Relaxed structures from a DFT study of Hdmap adsorbed on Ni-terminated δ-Ni2Si(100) (axes b < a < c)

They can include metastable forms and reference structures, such as a clean host or a free molecule. Learned potentials proposed many of the starting structures, and made any amorphous part.

A slab (C5H13NNi48OSi24), relaxed in rev-vdW-DF2 with the first 32 atoms held:
92
Lattice="10.2355 0 0 -0.551 10.2207 0 0 0 25" pbc="T T F"
Ni 0.311 1.679 6
Ni 7.85 4.234 6
Ni 5.154 6.789 6
Ni 2.457 9.344 6
Ni 4.737 0.949 6.646
Ni 2.041 3.504 6.646
Ni 9.58 6.059 6.646
Ni 6.883 8.614 6.646
Si 9.008 0.055 6.872
Si 6.311 2.61 6.872
Si 3.615 5.165 6.872
Si 0.918 7.72 6.872
Si 2.542 1.332 7.232
Si -0.155 3.887 7.232
Si 7.384 6.443 7.232
Si 4.687 8.998 7.232
Ni 8.507 2.226 7.459
Ni 5.81 4.782 7.459
Ni 3.114 7.337 7.459
Ni 0.417 9.892 7.459
Ni 6.777 0.401 8.104
Ni 4.081 2.956 8.104
Ni 1.384 5.511 8.104
Ni 8.923 8.067 8.104
Ni 0.762 2.154 8.508
Ni 8.3 4.709 8.508
Ni 5.604 7.264 8.508
Ni 2.907 9.819 8.508
Ni 9.268 0.329 9.154
Ni 6.571 2.884 9.154
Ni 3.874 5.439 9.154
Ni 1.178 7.994 9.154
Si 5.006 1.217 9.337
Si 2.3 3.779 9.305
Si 9.832 6.338 9.329
Si 7.141 8.889 9.353
Si 8.73 2.463 9.792
Si 6.031 5.015 9.791
Si 3.337 7.569 9.783
Si 0.642 10.133 9.788
Ni 2.783 1.581 9.888
Ni 0.076 4.137 9.899
Ni 7.613 6.69 9.93
Ni 4.921 9.24 9.934
Ni 7.201 0.841 10.538
Ni 9.338 8.518 10.53
Ni 4.495 3.376 10.586
Ni 1.78 5.937 10.591
Ni 0.343 1.714 11.05
Ni 7.883 4.271 11.046
Ni 5.201 6.835 11.036
Ni 2.493 9.385 11.035
Ni 2.014 3.486 11.522
Ni 4.72 0.929 11.566
Ni 9.557 6.029 11.556
Ni 6.867 8.598 11.586
Si 2.52 1.309 12.173
Ni 8.478 2.2 12.233
Si -0.163 3.875 12.207
Ni 5.784 4.764 12.22
Si 3.539 5.096 12.196
Ni 3.099 7.318 12.199
Si 0.852 7.64 12.193
Ni 0.389 9.858 12.236
Si 6.238 2.544 12.28
Si 7.373 6.426 12.264
Si 4.676 8.987 12.269
Si 8.39 10.205 12.321
Ni 6.736 0.37 12.905
Ni 8.899 8.018 12.888
Ni 4.028 2.931 12.951
Ni 1.359 5.471 13.003
H 1.59 3.002 14.487
H 3.633 1.728 15.043
O 3.596 2.702 14.977
N 1.331 5.498 15.073
H 9.48 5.802 15.145
H 0.847 7.56 15.132
H 2.595 7.2 15.155
H 9.97 4.1 15.255
H 3.349 4.978 15.285
C 2.249 3.135 15.364
C 1.613 6.882 15.532
C -0.011 5.118 15.575
C 2.382 4.628 15.675
H 1.695 1.225 16.219
C 1.768 2.281 16.523
H 1.603 6.922 16.639
H -0.041 5.183 16.681
H 0.766 2.598 16.844
H 2.379 4.785 16.773
H 2.452 2.365 17.382

A slab (C5H13NNi48OSi24), relaxed in rev-vdW-DF2 with the first 32 atoms held:
92
Lattice="10.2355 0 0 -0.551 10.2207 0 0 0 25" pbc="T T F"
Ni 0.311 1.679 6
Ni 7.85 4.234 6
Ni 5.154 6.789 6
Ni 2.457 9.344 6
Ni 4.737 0.949 6.646
Ni 2.041 3.504 6.646
Ni 9.58 6.059 6.646
Ni 6.883 8.614 6.646
Si 9.008 0.055 6.872
Si 6.311 2.61 6.872
Si 3.615 5.165 6.872
Si 0.918 7.72 6.872
Si 2.542 1.332 7.232
Si -0.155 3.887 7.232
Si 7.384 6.443 7.232
Si 4.687 8.998 7.232
Ni 8.507 2.226 7.459
Ni 5.81 4.782 7.459
Ni 3.114 7.337 7.459
Ni 0.417 9.892 7.459
Ni 6.777 0.401 8.104
Ni 4.081 2.956 8.104
Ni 1.384 5.511 8.104
Ni 8.923 8.067 8.104
Ni 0.762 2.154 8.508
Ni 8.3 4.709 8.508
Ni 5.604 7.264 8.508
Ni 2.907 9.819 8.508
Ni 9.268 0.329 9.154
Ni 6.571 2.884 9.154
Ni 3.874 5.439 9.154
Ni 1.178 7.994 9.154
Si 2.307 3.77 9.333
Si 9.836 6.333 9.304
Si 7.136 8.892 9.338
Si 4.997 1.222 9.353
Si 8.732 2.466 9.791
Si 6.035 5.02 9.789
Si 3.339 7.571 9.785
Si 0.641 10.132 9.78
Ni 2.778 1.575 9.934
Ni 0.083 4.136 9.896
Ni 7.615 6.691 9.91
Ni 4.92 9.245 9.935
Ni 7.196 0.85 10.536
Ni 4.506 3.396 10.532
Ni 1.8 5.925 10.59
Ni 9.316 8.506 10.57
Ni 0.35 1.727 11.04
Ni 5.2 6.832 11.04
Ni 2.504 9.392 11.034
Ni 7.878 4.27 11.052
Ni 9.555 6.035 11.523
Ni 4.726 0.932 11.586
Ni 2.016 3.485 11.562
Ni 6.87 8.588 11.571
Si 0.866 7.652 12.109
Ni 8.487 2.199 12.234
Si -0.173 3.89 12.196
Ni 5.775 4.76 12.231
Si 3.531 5.095 12.238
Si 7.378 6.425 12.233
Ni 3.105 7.321 12.208
Ni 0.401 9.877 12.196
Si 8.393 10.2 12.249
Si 2.532 1.322 12.27
Si 6.251 2.545 12.309
Si 4.685 8.986 12.271
Ni 6.754 0.363 12.902
Ni 4.042 2.928 12.89
Ni 8.919 8.013 12.948
Ni 1.332 5.505 12.998
H 1.014 7.897 14.775
H 1.835 3.315 14.96
O 9.192 8.119 15.011
H 0.074 3.585 15.057
N 1.256 5.35 15.058
H 9.444 5.803 15.093
H 9.177 9.093 15.094
H 3.342 5.134 15.291
C 1.05 3.926 15.427
H 2.776 6.814 15.365
C 0.241 7.643 15.524
C 0.114 6.12 15.631
C 2.54 5.785 15.663
H 1.087 3.812 16.528
H 0 5.833 16.697
H 0.61 9.432 16.691
H 2.489 5.709 16.767
C 0.534 8.343 16.84
H 1.492 7.999 17.254
H -0.259 8.138 17.575

A slab (C5H13NNi48OSi24), relaxed in rev-vdW-DF2 with the first 32 atoms held:
92
Lattice="10.2355 0 0 -0.551 10.2207 0 0 0 25" pbc="T T F"
Ni 0.311 1.679 6
Ni 7.85 4.234 6
Ni 5.154 6.789 6
Ni 2.457 9.344 6
Ni 4.737 0.949 6.646
Ni 2.041 3.504 6.646
Ni 9.58 6.059 6.646
Ni 6.883 8.614 6.646
Si 9.008 0.055 6.872
Si 6.311 2.61 6.872
Si 3.615 5.165 6.872
Si 0.918 7.72 6.872
Si 2.542 1.332 7.232
Si -0.155 3.887 7.232
Si 7.384 6.443 7.232
Si 4.687 8.998 7.232
Ni 8.507 2.226 7.459
Ni 5.81 4.782 7.459
Ni 3.114 7.337 7.459
Ni 0.417 9.892 7.459
Ni 6.777 0.401 8.104
Ni 4.081 2.956 8.104
Ni 1.384 5.511 8.104
Ni 8.923 8.067 8.104
Ni 0.762 2.154 8.508
Ni 8.3 4.709 8.508
Ni 5.604 7.264 8.508
Ni 2.907 9.819 8.508
Ni 9.268 0.329 9.154
Ni 6.571 2.884 9.154
Ni 3.874 5.439 9.154
Ni 1.178 7.994 9.154
Si 4.991 1.226 9.32
Si 2.297 3.779 9.349
Si 9.846 6.329 9.335
Si 7.145 8.889 9.324
Si 8.729 2.456 9.787
Si 6.036 5.024 9.786
Si 3.339 7.574 9.792
Si 0.639 10.128 9.791
Ni 2.771 1.58 9.923
Ni 0.077 4.13 9.93
Ni 7.623 6.69 9.901
Ni 4.921 9.246 9.903
Ni 4.493 3.408 10.528
Ni 1.809 5.952 10.539
Ni 7.179 0.82 10.599
Ni 9.339 8.498 10.556
Ni 0.357 1.722 11.038
Ni 7.885 4.274 11.039
Ni 5.196 6.83 11.049
Ni 2.484 9.379 11.053
Ni 4.711 0.921 11.542
Ni 2.021 3.485 11.582
Ni 9.568 6.035 11.562
Ni 6.858 8.6 11.552
Ni 8.493 2.205 12.202
Si 6.247 2.535 12.169
Ni 5.779 4.751 12.229
Si 7.369 6.416 12.201
Ni 3.097 7.306 12.229
Si 4.676 8.995 12.213
Ni 0.375 9.869 12.226
Si 2.525 1.31 12.254
Si -0.167 3.876 12.265
Si 3.544 5.09 12.315
Si 0.86 7.654 12.276
Si 8.366 10.203 12.261
Ni 4.054 2.904 12.879
Ni 1.345 5.478 12.907
Ni 8.887 8.02 12.906
Ni 6.725 0.385 13.026
H 6.415 8.18 14.473
H 8.895 7.978 14.849
H 4.511 0.912 15.039
N 6.579 0.493 15.083
H 6.206 2.581 15.076
H 7.929 2.131 15.192
H 4.357 9.403 15.245
H 8.001 10.118 15.416
C 5.192 0.201 15.529
C 6.915 1.872 15.524
H 8.043 6.509 15.45
C 6.819 8.315 15.493
C 8.156 7.59 15.604
C 7.003 9.803 15.756
H 5.59 6.929 16.157
O 5.885 7.805 16.462
H 5.118 0.301 16.627
H 6.853 1.939 16.627
H 8.623 7.766 16.587
H 6.943 9.964 16.852

A slab (C5H13NNi48OSi24), relaxed in rev-vdW-DF2 with the first 32 atoms held:
92
Lattice="10.2355 0 0 -0.551 10.2207 0 0 0 25" pbc="T T F"
Ni 0.311 1.679 6
Ni 7.85 4.234 6
Ni 5.154 6.789 6
Ni 2.457 9.344 6
Ni 4.737 0.949 6.646
Ni 2.041 3.504 6.646
Ni 9.58 6.059 6.646
Ni 6.883 8.614 6.646
Si 9.008 0.055 6.872
Si 6.311 2.61 6.872
Si 3.615 5.165 6.872
Si 0.918 7.72 6.872
Si 2.542 1.332 7.232
Si -0.155 3.887 7.232
Si 7.384 6.443 7.232
Si 4.687 8.998 7.232
Ni 8.507 2.226 7.459
Ni 5.81 4.782 7.459
Ni 3.114 7.337 7.459
Ni 0.417 9.892 7.459
Ni 6.777 0.401 8.104
Ni 4.081 2.956 8.104
Ni 1.384 5.511 8.104
Ni 8.923 8.067 8.104
Ni 0.762 2.154 8.508
Ni 8.3 4.709 8.508
Ni 5.604 7.264 8.508
Ni 2.907 9.819 8.508
Ni 9.268 0.329 9.154
Ni 6.571 2.884 9.154
Ni 3.874 5.439 9.154
Ni 1.178 7.994 9.154
Si 2.311 3.773 9.339
Si 9.835 6.334 9.305
Si 7.135 8.889 9.335
Si 4.994 1.223 9.353
Si 8.733 2.471 9.783
Si 6.032 5.019 9.793
Si 3.34 7.57 9.79
Si 0.645 10.127 9.775
Ni 2.776 1.578 9.935
Ni 0.088 4.141 9.885
Ni 7.611 6.689 9.917
Ni 4.918 9.245 9.934
Ni 7.189 0.852 10.525
Ni 4.504 3.399 10.542
Ni 1.805 5.936 10.579
Ni 9.319 8.493 10.586
Ni 0.353 1.727 11.03
Ni 5.189 6.829 11.048
Ni 2.508 9.387 11.036
Ni 7.881 4.273 11.05
Ni 9.547 6.038 11.526
Ni 4.721 0.933 11.587
Ni 2.03 3.496 11.572
Ni 6.863 8.574 11.568
Si 0.856 7.663 12.125
Si 8.394 10.2 12.132
Ni 8.478 2.194 12.217
Si -0.167 3.852 12.168
Ni 5.782 4.764 12.23
Ni 3.092 7.318 12.231
Ni 0.407 9.884 12.188
Si 2.533 1.331 12.268
Si 6.244 2.545 12.305
Si 3.538 5.101 12.32
Si 7.391 6.439 12.254
Si 4.679 8.98 12.271
Ni 6.758 0.354 12.876
Ni 4.046 2.927 12.912
Ni 1.323 5.493 12.951
Ni 8.929 8.044 13.021
H 9.613 5.892 14.257
O 0.198 5.593 14.721
H 0.014 0.066 14.959
H 0.914 8.329 15.013
H 7.929 10.069 14.992
N 9.05 8.268 15.117
H 6.994 7.931 15.406
C 8.879 9.715 15.416
H 2.547 6.537 15.52
H 7.987 6.472 15.591
C 0.152 7.892 15.677
C 7.946 7.549 15.798
C 0.426 6.408 15.896
C 1.868 6.189 16.314
H 2.052 5.119 16.483
H 8.879 9.873 16.512
H -0.25 6.019 16.679
H 0.255 8.365 16.675
H 7.987 7.716 16.892
H 2.091 6.734 17.242
